Relaxed point defects in LuTaO4 (P2/c)

Each is one defect in a periodic cell, named by the atoms that it adds and removes. Nearby atoms may have rearranged, and its site needn't be the most stable one. Unless it was free, the lattice is the bulk crystal's, which may come from another functional.

Lu in place of one O atom (Lu17O63Ta16, charge +1, atomic moments summing to 1.5 μB), loosely relaxed in r2SCAN:
96
Lattice="0 10.8529 0 -10.1082 5.4265 0.0358 -1.0641 5.4265 10.4102" pbc="T T T"
O -3.73 7.782 0.021
O -1.392 8.578 0.012
O -6.404 13.901 0.062
O -3.795 4.992 0.525
O -3.83 10.433 0.467
O -8.947 15.87 0.541
O -8.926 10.497 0.612
Ta -7.833 9.028 1.162
Ta -2.621 3.778 1.301
Ta -2.706 9.203 1.316
Lu -5.272 12.03 1.319
Ta -7.733 14.657 1.334
Lu -5.178 6.66 1.389
Lu -10.215 12.155 1.419
Lu -10.263 6.534 1.726
O -6.524 10.288 1.988
O -1.437 4.966 2.107
O -6.553 4.963 2.192
O -1.508 10.343 2.203
O -1.643 2.36 2.632
O -1.64 7.756 2.641
O -9.076 8.372 2.594
O -4.004 8.444 2.597
O -6.689 13.179 2.618
O -9.051 13.9 2.599
O -3.967 13.91 2.603
O -6.669 7.768 2.66
O -4.123 5.823 3.129
O -4.158 11.266 3.095
O -9.195 11.294 3.193
O -9.11 16.602 3.292
Lu -5.529 9.575 3.819
Ta -2.951 7.039 3.918
Lu -10.486 9.563 3.919
Ta -7.968 12.497 3.933
Ta -2.99 12.484 3.899
Lu -5.449 14.995 3.937
Ta -7.938 7.075 3.964
Lu -0.412 9.517 3.973
O -1.761 5.801 4.694
O -6.748 5.869 4.746
O -6.802 11.263 4.737
O -1.762 11.287 4.678
O -9.277 7.825 5.219
O -4.237 7.764 5.215
O -9.314 13.232 5.214
O -4.252 13.216 5.206
O -6.977 13.932 5.197
O -1.868 13.896 5.226
O -1.871 8.432 5.252
O -6.912 8.492 5.277
O -9.428 10.427 5.711
O -4.401 10.369 5.681
O -4.363 15.835 5.721
O -9.498 15.836 5.777
Lu -0.665 6.635 6.373
Lu -0.687 12.163 6.411
Lu -5.733 6.688 6.497
Ta -3.199 9.2 6.499
Ta -8.215 9.277 6.539
Lu -5.677 12.088 6.468
Ta -8.282 14.647 6.545
Ta -3.148 14.66 6.517
O -1.953 4.977 7.343
O -2.028 10.437 7.274
O -7.102 15.896 7.309
O -7.128 10.547 7.438
O -7.044 13.326 7.727
O -2.182 7.67 7.779
O -4.477 8.501 7.839
O -2.107 13.219 7.841
O -4.446 13.969 7.835
O -9.497 19.43 7.82
O -7.121 7.883 7.866
O -9.553 13.94 7.888
O -9.661 16.879 8.245
O -9.651 11.319 8.346
O -4.65 11.313 8.308
O -4.681 16.697 8.277
Ta -3.589 7.065 9.12
Ta -8.089 12.368 9.056
Ta -3.509 12.564 9.114
Lu -6.011 15.044 9.083
Ta -8.445 18.017 9.127
Lu -5.941 9.587 9.168
Lu -10.998 15.536 9.159
Lu -11.028 20.36 9.154
Lu -10.783 12.751 9.423
O -7.326 16.722 9.871
O -2.261 5.946 9.984
O -2.292 11.438 9.994
O -7.241 11.114 10.103
O -2.414 8.595 10.295
O -4.815 7.785 10.422
O -7.395 13.79 10.36
O -9.847 18.684 10.385

Lu in place of one O atom (Lu17O63Ta16, charge +3), loosely relaxed in r2SCAN:
96
Lattice="0 10.8529 0 -10.1082 5.4265 0.0358 -1.0641 5.4265 10.4102" pbc="T T T"
O -3.812 7.841 0.027
O -8.763 12.955 0.076
O -6.393 13.891 0.099
O -9.011 9.751 0.241
O -3.852 10.5 0.474
O -3.828 4.995 0.568
O -8.93 15.699 0.579
Ta -2.606 3.785 1.267
Ta -7.666 8.98 1.317
Ta -2.743 9.251 1.296
Lu -5.237 12.073 1.327
Lu -5.154 6.614 1.415
Ta -7.705 14.553 1.408
Lu -10.171 6.442 1.64
Lu -10.233 12.135 1.593
O -1.378 4.905 2.111
O -6.558 10.306 2.055
O -1.455 10.319 2.147
O -6.56 4.91 2.213
O -1.644 2.278 2.479
O -1.666 7.761 2.584
O -9.048 8.274 2.582
O -4.016 8.425 2.594
O -3.977 13.872 2.566
O -6.646 7.729 2.699
O -6.675 13.129 2.7
O -9.055 13.807 2.674
O -4.121 5.786 3.148
O -9.076 11.167 3.141
O -4.164 11.224 3.091
O -9.089 16.558 3.295
Ta -2.984 12.476 3.814
Ta -2.958 7.03 3.894
Lu -10.448 9.523 3.927
Lu -5.465 9.545 3.923
Ta -7.94 7.024 4.013
Lu -0.412 9.485 3.957
Ta -7.956 12.44 4.013
Lu -5.438 14.949 3.956
O -1.73 5.791 4.618
O -1.772 11.241 4.584
O -6.802 11.196 4.806
O -6.74 16.673 4.762
O -1.862 13.856 5.15
O -9.267 7.826 5.242
O -4.248 7.772 5.19
O -1.873 8.395 5.214
O -4.236 13.187 5.171
O -6.901 8.452 5.316
O -9.295 13.178 5.28
O -6.939 13.866 5.27
O -9.436 10.406 5.735
O -4.4 10.364 5.741
O -9.48 15.81 5.728
O -4.327 15.823 5.71
Lu -0.723 12.139 6.244
Lu -0.721 6.591 6.355
Lu -5.717 6.675 6.499
Ta -3.191 9.148 6.486
Lu -5.68 12.113 6.503
Ta -3.158 14.599 6.47
Ta -8.184 9.308 6.585
Ta -8.263 14.673 6.564
O -1.967 10.368 7.218
O -1.958 4.912 7.293
O -7.068 15.899 7.31
O -7.186 10.627 7.509
O -2.216 7.609 7.698
O -4.472 8.482 7.838
O -2.111 13.09 7.801
O -7.1 13.302 7.835
O -4.489 13.961 7.785
O -7.058 7.914 7.886
O -9.376 8.794 8.014
O -9.504 14.164 7.993
O -9.564 17.064 8.044
O -4.668 16.662 8.285
O -4.648 11.324 8.354
O -9.835 11.568 8.42
Lu -0.987 10.721 9.037
Ta -3.615 7.071 9.097
Ta -8.178 12.334 9.122
Ta -3.583 12.665 9.12
Lu -6.038 15.053 9.099
Lu -0.932 15.104 9.109
Ta -8.391 18.048 9.132
Lu -5.923 9.603 9.176
Lu -10.85 13.305 9.377
O -7.359 16.697 9.906
O -2.105 6.199 9.957
O -2.553 8.833 10.091
O -7.263 11.118 10.12
O -2.403 11.651 10.196
O -2.608 14.246 10.239
O -4.818 7.787 10.413
O -7.436 13.786 10.404

Lu in place of one O atom (Lu17O63Ta16, charge +5), loosely relaxed in r2SCAN:
96
Lattice="0 10.8529 0 -10.1082 5.4265 0.0358 -1.0641 5.4265 10.4102" pbc="T T T"
O -1.502 8.617 0.013
O -6.403 13.928 0.068
O -3.752 5.003 0.531
O -9.005 10.277 0.452
O -3.785 10.539 0.463
O -8.894 5.117 0.56
Ta -2.586 3.788 1.334
Ta -2.786 9.219 1.332
Lu -5.194 12.142 1.329
Ta -7.745 14.66 1.349
Lu -5.151 6.594 1.445
Ta -7.804 9.214 1.393
Lu -10.241 12.147 1.423
Lu -0.281 0.984 1.72
O -6.442 10.325 2.008
O -1.41 4.982 2.132
O -6.551 4.978 2.183
O -1.556 10.301 2.261
O -9.111 8.306 2.494
O -1.657 7.726 2.64
O -4.041 8.385 2.569
O -9.068 13.861 2.583
O -3.966 13.877 2.553
O -1.626 2.375 2.664
O -6.666 7.803 2.666
O -6.681 13.203 2.654
O -9.029 11.159 3.046
O -4.087 5.765 3.135
O -4.13 11.251 3.089
O -9.128 16.581 3.301
Ta -7.91 7.018 3.946
Ta -2.93 6.999 3.92
Lu -10.491 9.555 3.927
Lu -5.451 9.561 3.888
Ta -7.958 12.453 3.924
Ta -2.965 12.465 3.906
Lu -5.431 14.966 3.94
Lu -10.502 14.896 4.047
O -1.738 5.772 4.708
O -6.778 11.243 4.742
O -1.724 11.283 4.663
O -6.762 16.674 4.756
O -9.245 7.839 5.187
O -4.238 7.814 5.173
O -9.293 13.198 5.174
O -4.218 13.267 5.17
O -1.849 8.377 5.296
O -6.889 8.455 5.283
O -6.931 13.882 5.277
O -1.825 13.896 5.253
O -4.345 5.023 5.708
O -9.399 10.442 5.714
O -4.391 10.415 5.669
O -9.489 15.795 5.826
Lu -0.673 6.651 6.381
Ta -3.204 9.222 6.446
Lu -5.608 12.163 6.393
Lu -0.685 12.191 6.417
Lu -5.713 6.695 6.475
Ta -8.262 9.185 6.484
Ta -3.107 14.714 6.497
Ta -8.231 14.65 6.555
O -2.082 10.534 7.164
O -7.099 15.923 7.332
O -1.979 5.059 7.379
O -7.248 10.654 7.46
O -4.376 8.502 7.832
O -4.44 14.033 7.792
O -9.535 19.395 7.776
O -1.985 7.835 7.949
O -7.122 7.933 7.88
O -2.137 13.256 7.864
O -6.91 13.356 7.872
O -9.415 13.731 7.878
O -4.686 11.352 8.295
O -4.629 16.742 8.273
O -9.717 16.854 8.301
O -9.741 11.285 8.42
Ta -7.974 12.038 8.678
Lu -1.169 10.187 9.022
Ta -3.503 7.082 9.111
Ta -3.613 12.66 9.101
Lu -0.967 14.917 9.134
Lu -5.931 15.156 9.059
Ta -8.461 18 9.13
Lu -5.866 9.546 9.195
Lu -10.617 12.855 9.552
O -7.356 16.71 9.925
O -2.126 6.011 9.962
O -7.118 11.195 10.035
O -2.384 11.513 10.005
O -4.724 7.835 10.381
O -2.265 8.566 10.413
O -5.01 13.348 10.353
O -8.555 13.374 10.365
O -9.853 18.695 10.391

Lu in place of one O atom (Lu17O63Ta16, charge -1), loosely relaxed in r2SCAN:
96
Lattice="0 10.8529 0 -10.1082 5.4265 0.0358 -1.0641 5.4265 10.4102" pbc="T T T"
O -1.354 8.547 0.013
O -3.759 2.374 0.069
O -3.676 7.758 0.054
O -6.203 8.424 0.089
O -6.387 13.89 0.055
O -3.832 5.007 0.529
O -3.846 10.411 0.494
O -8.957 15.783 0.591
O -8.942 10.519 0.655
Ta -7.826 9.027 1.147
Ta -2.655 3.78 1.276
Lu -5.264 6.681 1.312
Ta -2.673 9.211 1.312
Lu -5.268 12.011 1.311
Ta -7.703 14.624 1.336
Lu -10.224 12.15 1.409
Lu -10.204 6.505 1.67
O -6.543 10.337 2.032
O -1.444 4.957 2.09
O -6.565 4.986 2.181
O -1.477 10.333 2.227
O -1.637 2.329 2.584
O -1.634 7.743 2.618
O -9.082 8.365 2.576
O -3.96 8.515 2.634
O -6.65 13.202 2.637
O -9.034 13.869 2.603
O -6.628 7.818 2.719
O -3.928 13.984 2.671
O -4.17 5.88 3.113
O -4.153 11.308 3.097
O -9.198 11.286 3.201
O -9.094 16.599 3.293
Lu -5.528 9.593 3.826
Ta -2.97 7.062 3.898
Lu -10.498 9.56 3.893
Ta -7.958 12.483 3.919
Ta -2.968 12.501 3.898
Lu -5.45 15.025 3.933
Ta -7.916 7.08 3.959
Lu -10.5 14.94 4.009
O -1.768 5.816 4.663
O -6.788 11.279 4.741
O -1.744 11.3 4.682
O -6.738 5.872 4.763
O -9.274 7.807 5.214
O -4.24 7.76 5.226
O -1.882 8.464 5.207
O -9.296 13.217 5.191
O -4.235 13.2 5.232
O -6.957 13.922 5.215
O -1.86 13.903 5.213
O -6.913 8.486 5.273
O -9.434 10.406 5.699
O -4.4 10.388 5.685
O -4.354 15.825 5.714
O -9.477 15.817 5.772
Lu -0.654 6.615 6.354
Lu -0.675 12.144 6.415
Lu -5.698 6.684 6.535
Ta -3.208 9.196 6.504
Ta -8.218 9.255 6.534
Lu -5.705 12.102 6.517
Ta -3.152 14.642 6.521
Ta -8.264 14.614 6.552
O -1.926 4.942 7.319
O -1.998 10.395 7.293
O -7.056 10.476 7.338
O -7.094 15.885 7.304
O -2.284 7.592 7.627
O -4.522 8.536 7.837
O -2.105 13.197 7.822
O -7.103 13.339 7.818
O -9.64 13.861 7.777
O -4.451 13.944 7.837
O -9.503 19.405 7.825
O -7.132 7.862 7.861
O -9.612 16.845 8.212
O -4.641 11.316 8.319
O -4.65 16.676 8.287
O -9.682 11.294 8.398
Ta -3.545 7.102 9.14
Ta -3.483 12.551 9.124
Lu -5.99 15.046 9.077
Ta -8.44 18.007 9.123
Lu -5.989 9.644 9.156
Ta -8.37 12.609 9.221
Lu -10.909 15.522 9.19
Lu -11.008 20.391 9.163
Lu -10.958 12.76 9.341
O -7.331 16.706 9.874
O -7.304 11.197 9.988
O -2.264 11.415 9.974
O -2.288 16.722 10.06
O -2.434 8.649 10.25
O -9.834 18.655 10.378

Lu in place of one O atom (Lu17O63Ta16, charge -3), loosely relaxed in r2SCAN:
96
Lattice="0 10.8529 0 -10.1082 5.4265 0.0358 -1.0641 5.4265 10.4102" pbc="T T T"
O -3.78 2.348 0.135
O -3.618 7.72 0.092
O -6.093 8.525 0.114
O -6.408 13.897 0.051
O -3.857 5.002 0.546
O -3.841 10.401 0.481
O -8.819 10.576 0.554
O -8.957 15.803 0.599
Ta -7.877 8.909 1.07
Ta -2.665 3.774 1.252
Lu -5.275 6.725 1.289
Ta -2.64 9.231 1.294
Lu -5.32 11.947 1.32
Ta -7.699 14.643 1.337
Lu -10.168 12.113 1.391
Lu -10.137 6.539 1.703
O -1.397 4.925 2.043
O -6.589 10.429 2.128
O -6.559 5.007 2.17
O -1.452 10.331 2.231
O -1.627 2.322 2.552
O -1.601 7.728 2.585
O -9.012 13.852 2.593
O -6.585 7.823 2.725
O -9.028 8.359 2.71
O -3.909 8.565 2.658
O -6.61 13.253 2.654
O -3.881 14.04 2.733
O -4.157 5.915 3.097
O -4.142 11.33 3.093
O -9.205 11.287 3.21
O -9.072 16.56 3.327
Lu -5.555 9.605 3.797
Ta -2.952 7.087 3.882
Lu -10.489 9.56 3.883
Ta -7.921 12.46 3.901
Ta -2.956 12.516 3.889
Lu -5.455 15.054 3.925
Ta -7.917 7.093 3.953
Lu -10.483 14.925 3.996
O -1.752 5.83 4.644
O -1.732 11.304 4.665
O -6.691 5.887 4.751
O -6.788 11.29 4.794
O -4.231 7.743 5.225
O -1.881 8.482 5.188
O -9.266 13.175 5.194
O -6.949 13.928 5.199
O -1.851 13.908 5.197
O -9.248 7.744 5.29
O -6.906 8.499 5.278
O -4.218 13.164 5.262
O -9.449 10.372 5.707
O -4.417 10.376 5.694
O -4.344 15.804 5.701
O -9.506 15.762 5.793
Lu -10.753 12.032 6.405
Lu -0.686 12.099 6.42
Lu -5.706 6.689 6.529
Ta -8.222 9.231 6.546
Ta -3.23 9.177 6.506
Ta -3.156 14.619 6.516
Lu -5.714 12.105 6.562
Ta -8.256 14.577 6.563
O -1.926 4.92 7.305
O -2.014 10.374 7.294
O -7.053 10.453 7.339
O -7.112 15.891 7.273
O -2.366 7.549 7.555
O -4.587 8.54 7.825
O -2.106 13.18 7.799
O -7.118 13.355 7.816
O -9.663 13.863 7.803
O -4.45 13.92 7.841
O -9.514 19.4 7.848
O -7.168 7.839 7.858
O -4.658 16.644 8.242
O -9.638 16.832 8.21
O -4.642 11.309 8.345
O -9.755 11.311 8.419
Lu -6 15.044 9.047
Ta -3.605 7.107 9.137
Ta -3.461 12.544 9.131
Ta -8.476 17.986 9.131
Lu -6.028 9.668 9.17
Lu -10.901 15.456 9.213
Lu -10.991 20.414 9.156
Lu -0.979 7.307 9.276
Ta -8.428 12.718 9.33
O -7.295 16.727 9.833
O -7.313 11.241 9.984
O -2.226 11.424 9.964
O -2.57 8.733 10.101
O -2.344 16.724 10.104
O -2.408 13.993 10.382
O -9.848 18.692 10.376

Lu in place of one O atom (Lu17O63Ta16, charge +2, atomic moments summing to 0.8 μB), loosely relaxed in r2SCAN:
96
Lattice="0 10.8529 0 -10.1082 5.4265 0.0358 -1.0641 5.4265 10.4102" pbc="T T T"
O -3.787 7.823 0.024
O -8.763 12.969 0.078
O -6.399 13.891 0.088
O -9.043 9.804 0.284
O -3.853 10.481 0.48
O -3.835 5.001 0.562
O -8.943 15.695 0.599
Ta -2.619 3.787 1.266
Ta -7.702 8.947 1.29
Ta -2.735 9.235 1.296
Lu -5.248 12.056 1.318
Lu -5.166 6.617 1.398
Ta -7.699 14.56 1.404
Lu -10.222 12.113 1.563
Lu -10.176 6.437 1.679
O -6.557 10.286 2.03
O -1.386 4.903 2.114
O -6.552 4.912 2.217
O -1.465 10.294 2.165
O -1.654 2.285 2.481
O -1.658 7.733 2.572
O -9.04 8.291 2.637
O -4.008 8.426 2.597
O -3.977 13.886 2.579
O -6.642 7.721 2.704
O -6.674 13.132 2.686
O -9.052 13.808 2.67
O -4.118 5.788 3.14
O -9.091 11.179 3.15
O -4.166 11.233 3.085
O -9.069 16.548 3.314
Ta -2.987 12.48 3.816
Ta -2.948 7.023 3.892
Lu -10.444 9.532 3.936
Lu -5.491 9.543 3.884
Ta -7.934 7.028 4.02
Ta -7.961 12.452 4.002
Lu -10.512 14.909 4
Lu -5.436 14.958 3.963
O -1.727 5.795 4.644
O -1.759 11.257 4.573
O -6.722 5.828 4.769
O -6.798 11.209 4.779
O -1.859 13.866 5.15
O -4.246 7.76 5.186
O -1.877 8.4 5.203
O -4.232 13.192 5.178
O -9.261 7.825 5.263
O -6.896 8.461 5.312
O -9.297 13.183 5.279
O -6.944 13.872 5.258
O -4.409 10.362 5.704
O -9.478 15.817 5.733
O -4.322 15.826 5.713
O -9.437 10.413 5.751
Lu -0.723 12.143 6.249
Lu -0.71 6.614 6.389
Lu -5.714 6.684 6.516
Ta -3.217 9.143 6.465
Lu -5.683 12.107 6.491
Ta -3.143 14.612 6.473
Ta -8.186 9.298 6.584
Ta -8.267 14.67 6.575
O -2 10.392 7.16
O -1.949 4.925 7.303
O -7.074 15.91 7.312
O -7.145 10.597 7.462
O -2.22 7.627 7.702
O -4.502 8.493 7.813
O -2.098 13.107 7.797
O -7.054 13.324 7.818
O -4.464 13.975 7.794
O -7.08 7.903 7.882
O -9.388 8.779 8.014
O -9.503 14.141 7.977
O -9.593 17.035 8.065
O -4.637 11.325 8.337
O -4.656 16.682 8.29
O -9.829 11.562 8.463
Lu -1.024 10.62 8.993
Ta -3.584 7.095 9.101
Ta -8.18 12.411 9.127
Ta -3.569 12.659 9.11
Lu -6.019 15.064 9.088
Ta -8.413 18.038 9.133
Lu -5.939 9.611 9.171
Lu -11.036 20.531 9.158
Lu -10.847 13.254 9.46
O -7.358 16.7 9.896
O -2.153 6.157 9.995
O -2.577 8.847 10.075
O -7.282 11.128 10.102
O -2.386 11.623 10.162
O -2.582 14.213 10.255
O -4.823 7.793 10.417
O -7.375 13.801 10.422

Lu in place of one O atom (Lu17O63Ta16, charge +4, atomic moments summing to 0.8 μB), loosely relaxed in r2SCAN:
96
Lattice="0 10.8529 0 -10.1082 5.4265 0.0358 -1.0641 5.4265 10.4102" pbc="T T T"
O -1.17 3.083 0.03
O -1.478 8.574 0.024
O -6.403 13.92 0.078
O -3.741 5.001 0.531
O -8.871 5.18 0.512
O -8.977 10.389 0.493
O -3.801 10.512 0.47
Ta -2.581 3.778 1.328
Ta -2.773 9.21 1.327
Lu -5.194 12.143 1.325
Ta -7.747 14.693 1.327
Lu -5.158 6.601 1.441
Ta -7.808 9.251 1.392
Lu -10.242 12.157 1.395
Lu -0.29 1.023 1.712
O -6.439 10.343 2.027
O -1.408 4.979 2.118
O -6.559 4.984 2.195
O -1.553 10.313 2.247
O -9.114 8.327 2.499
O -1.654 7.734 2.644
O -4.035 8.4 2.576
O -6.688 13.212 2.634
O -9.069 13.898 2.556
O -3.961 13.89 2.567
O -1.632 2.376 2.684
O -6.67 7.817 2.676
O -4.096 5.78 3.138
O -9.063 11.202 3.062
O -4.135 11.262 3.097
O -9.132 16.593 3.277
Ta -2.933 7.009 3.924
Lu -10.494 9.555 3.927
Lu -5.457 9.566 3.893
Ta -7.958 12.474 3.915
Ta -2.974 12.47 3.926
Lu -5.44 14.978 3.942
Ta -7.926 7.035 3.95
Lu -10.506 14.911 4.042
O -1.75 5.773 4.701
O -6.782 11.26 4.733
O -1.737 11.279 4.68
O -6.763 5.846 4.755
O -9.257 7.834 5.176
O -4.24 7.809 5.184
O -9.303 13.212 5.167
O -4.241 13.254 5.188
O -1.856 8.386 5.293
O -6.899 8.481 5.299
O -6.95 13.905 5.25
O -1.842 13.892 5.254
O -4.367 5.013 5.715
O -9.396 10.434 5.673
O -4.385 10.414 5.68
O -9.485 15.807 5.814
Lu -0.659 6.635 6.374
Lu -5.649 12.145 6.424
Lu -0.668 12.181 6.431
Lu -5.721 6.702 6.486
Ta -8.25 9.231 6.509
Ta -3.197 9.224 6.463
Ta -3.132 14.698 6.501
Ta -8.239 14.647 6.561
O -2.059 10.507 7.205
O -7.106 15.933 7.329
O -2 5.045 7.361
O -7.23 10.632 7.465
O -4.378 8.501 7.838
O -6.932 13.376 7.828
O -4.433 14.025 7.82
O -9.536 19.356 7.753
O -7.118 7.923 7.895
O -2.135 13.244 7.86
O -9.457 13.775 7.877
O -1.984 7.794 7.956
O -9.736 11.202 8.28
O -4.68 11.341 8.295
O -4.639 16.743 8.286
O -9.702 16.833 8.31
Ta -8.008 12.095 8.758
Lu -1.09 10.086 9.038
Ta -3.489 7.072 9.118
Ta -3.588 12.625 9.108
Lu -0.963 14.899 9.094
Lu -5.946 15.14 9.053
Ta -8.46 17.997 9.129
Lu -5.888 9.564 9.187
Lu -10.553 12.685 9.526
O -7.349 16.713 9.929
O -2.162 5.948 9.966
O -2.349 11.459 9.968
O -7.142 11.162 10.072
O -4.716 7.832 10.389
O -4.987 13.32 10.361
O -8.473 13.475 10.362
O -9.856 18.732 10.369

Lu in place of one O atom (Lu17O63Ta16, charge -2, atomic moments summing to 0.7 μB), loosely relaxed in r2SCAN:
96
Lattice="0 10.8529 0 -10.1082 5.4265 0.0358 -1.0641 5.4265 10.4102" pbc="T T T"
O -3.767 2.355 0.109
O -3.643 7.734 0.077
O -6.141 8.48 0.105
O -6.397 13.889 0.055
O -3.849 5.002 0.54
O -3.845 10.401 0.489
O -8.87 10.554 0.598
O -8.956 15.799 0.596
Ta -7.859 8.954 1.106
Ta -2.661 3.778 1.264
Lu -5.269 6.703 1.297
Ta -2.655 9.219 1.303
Lu -5.308 11.965 1.314
Ta -7.7 14.635 1.336
Lu -10.188 12.127 1.4
Lu -10.166 6.516 1.7
O -1.414 4.935 2.063
O -6.574 10.38 2.081
O -6.562 4.997 2.174
O -1.458 10.327 2.227
O -1.635 2.32 2.553
O -1.618 7.73 2.594
O -6.628 13.232 2.648
O -9.021 13.862 2.598
O -6.603 7.814 2.723
O -9.047 8.356 2.669
O -3.93 8.545 2.652
O -3.898 14.021 2.712
O -4.165 5.9 3.105
O -4.15 11.322 3.092
O -9.202 11.289 3.209
O -9.078 16.578 3.321
Lu -5.546 9.602 3.805
Ta -2.961 7.076 3.889
Lu -10.49 9.562 3.89
Ta -7.939 12.474 3.913
Ta -2.963 12.509 3.888
Lu -5.453 15.039 3.929
Ta -7.912 7.089 3.963
Lu -10.491 14.93 4.005
O -1.758 5.824 4.652
O -1.736 11.302 4.665
O -6.712 5.879 4.758
O -6.787 11.288 4.768
O -4.235 7.748 5.228
O -1.883 8.475 5.194
O -9.28 13.195 5.197
O -4.224 13.178 5.248
O -6.953 13.925 5.209
O -1.853 13.905 5.198
O -9.256 7.769 5.265
O -6.91 8.494 5.27
O -9.442 10.388 5.705
O -4.409 10.38 5.69
O -4.35 15.811 5.709
O -9.493 15.784 5.787
Lu -0.651 6.611 6.365
Lu -0.684 12.115 6.413
Lu -5.697 6.685 6.534
Ta -8.219 9.243 6.54
Ta -3.221 9.184 6.503
Lu -5.709 12.104 6.541
Ta -3.152 14.626 6.515
Ta -8.259 14.593 6.562
O -1.928 4.928 7.311
O -2.008 10.383 7.291
O -7.048 10.46 7.333
O -7.101 15.885 7.286
O -2.33 7.566 7.583
O -4.557 8.535 7.832
O -2.106 13.186 7.803
O -7.113 13.347 7.82
O -9.657 13.866 7.795
O -4.452 13.93 7.836
O -9.504 19.409 7.843
O -7.151 7.848 7.855
O -9.628 16.843 8.21
O -4.64 11.312 8.334
O -4.655 16.66 8.268
O -9.725 11.31 8.409
Ta -3.577 7.106 9.139
Ta -3.47 12.55 9.126
Lu -5.995 15.042 9.062
Ta -8.459 17.999 9.125
Lu -6.009 9.658 9.162
Lu -10.906 15.491 9.198
Lu -10.996 20.408 9.158
Ta -8.406 12.669 9.279
Lu -11.037 12.752 9.325
O -7.315 16.715 9.846
O -7.311 11.218 9.981
O -2.24 11.427 9.968
O -2.318 16.731 10.093
O -2.516 8.711 10.153
O -2.419 13.995 10.389
O -9.842 18.68 10.376

Lu in place of one Ta atom (Lu17O64Ta15, charge -1, atomic moments summing to 0.9 μB), loosely relaxed in r2SCAN:
96
Lattice="0 10.8529 0 -10.1082 5.4265 0.0358 -1.0641 5.4265 10.4102" pbc="T T T"
O -3.682 7.786 0.036
O -6.398 13.877 0.085
O -8.996 10.615 0.349
O -8.894 5.019 0.522
O -3.886 4.99 0.517
O -3.853 10.419 0.519
Ta -2.672 3.801 1.301
Lu -5.235 6.709 1.291
Lu -0.146 6.705 1.253
Ta -2.643 9.227 1.319
Lu -7.718 9.286 1.319
Ta -7.714 14.662 1.326
Lu -10.19 6.713 1.363
Lu -5.161 12.138 1.361
O -6.529 5.012 2.134
O -1.465 4.994 2.101
O -1.43 10.418 2.1
O -6.428 10.612 2.31
O -1.636 2.361 2.584
O -1.603 7.793 2.614
O -3.937 8.534 2.636
O -9.028 13.883 2.572
O -3.975 13.941 2.618
O -6.59 7.816 2.749
O -9.111 8.369 2.681
O -6.641 13.271 2.678
O -4.121 5.89 3.102
O -9.122 11.241 3.051
O -4.049 11.288 3.125
O -9.118 16.652 3.13
Ta -7.983 7.084 3.922
Ta -2.921 7.073 3.908
Lu -10.496 9.576 3.913
Lu -5.443 9.569 3.945
Ta -7.958 12.464 3.898
Ta -2.904 12.511 3.916
Lu -10.489 15.007 3.922
Lu -5.466 15.05 3.923
O -1.717 5.875 4.7
O -1.697 11.309 4.698
O -6.804 11.272 4.773
O -6.799 16.701 4.757
O -4.22 7.754 5.235
O -1.87 8.505 5.21
O -9.281 13.182 5.162
O -4.223 13.2 5.225
O -6.921 13.907 5.229
O -1.862 13.936 5.217
O -9.271 7.749 5.271
O -6.917 8.467 5.305
O -9.42 10.394 5.698
O -4.38 10.403 5.728
O -9.443 15.81 5.721
O -4.384 15.835 5.721
Lu -5.739 6.677 6.529
Ta -3.19 9.19 6.516
Lu -10.749 12.103 6.536
Lu -5.714 12.098 6.529
Lu -0.667 12.102 6.499
Ta -8.231 14.624 6.511
Ta -3.191 14.631 6.515
Ta -8.26 9.194 6.554
O -1.996 4.982 7.309
O -7.042 10.378 7.339
O -2.001 10.404 7.303
O -7.065 15.818 7.366
O -2.159 7.756 7.796
O -4.511 8.503 7.821
O -7.222 13.17 7.787
O -2.161 13.199 7.803
O -9.572 13.898 7.763
O -4.52 13.935 7.813
O -9.572 19.332 7.835
O -7.216 7.748 7.909
O -9.689 11.272 8.306
O -4.685 11.307 8.332
O -9.683 16.701 8.278
O -4.661 16.726 8.331
Ta -3.46 7.074 9.121
Lu -6.004 9.576 9.144
Lu -0.932 9.581 9.094
Ta -8.506 12.508 9.139
Ta -3.479 12.51 9.114
Lu -11.024 20.477 9.145
Lu -5.992 15.001 9.153
Ta -8.542 17.881 9.173
O -2.259 5.89 9.928
O -7.372 11.222 9.934
O -2.332 11.288 9.905
O -7.369 16.661 10.02
O -9.9 13.241 10.31
O -4.777 7.795 10.412
O -2.441 8.532 10.397
O -7.378 13.79 10.383
O -2.406 13.94 10.412
O -9.854 18.711 10.381
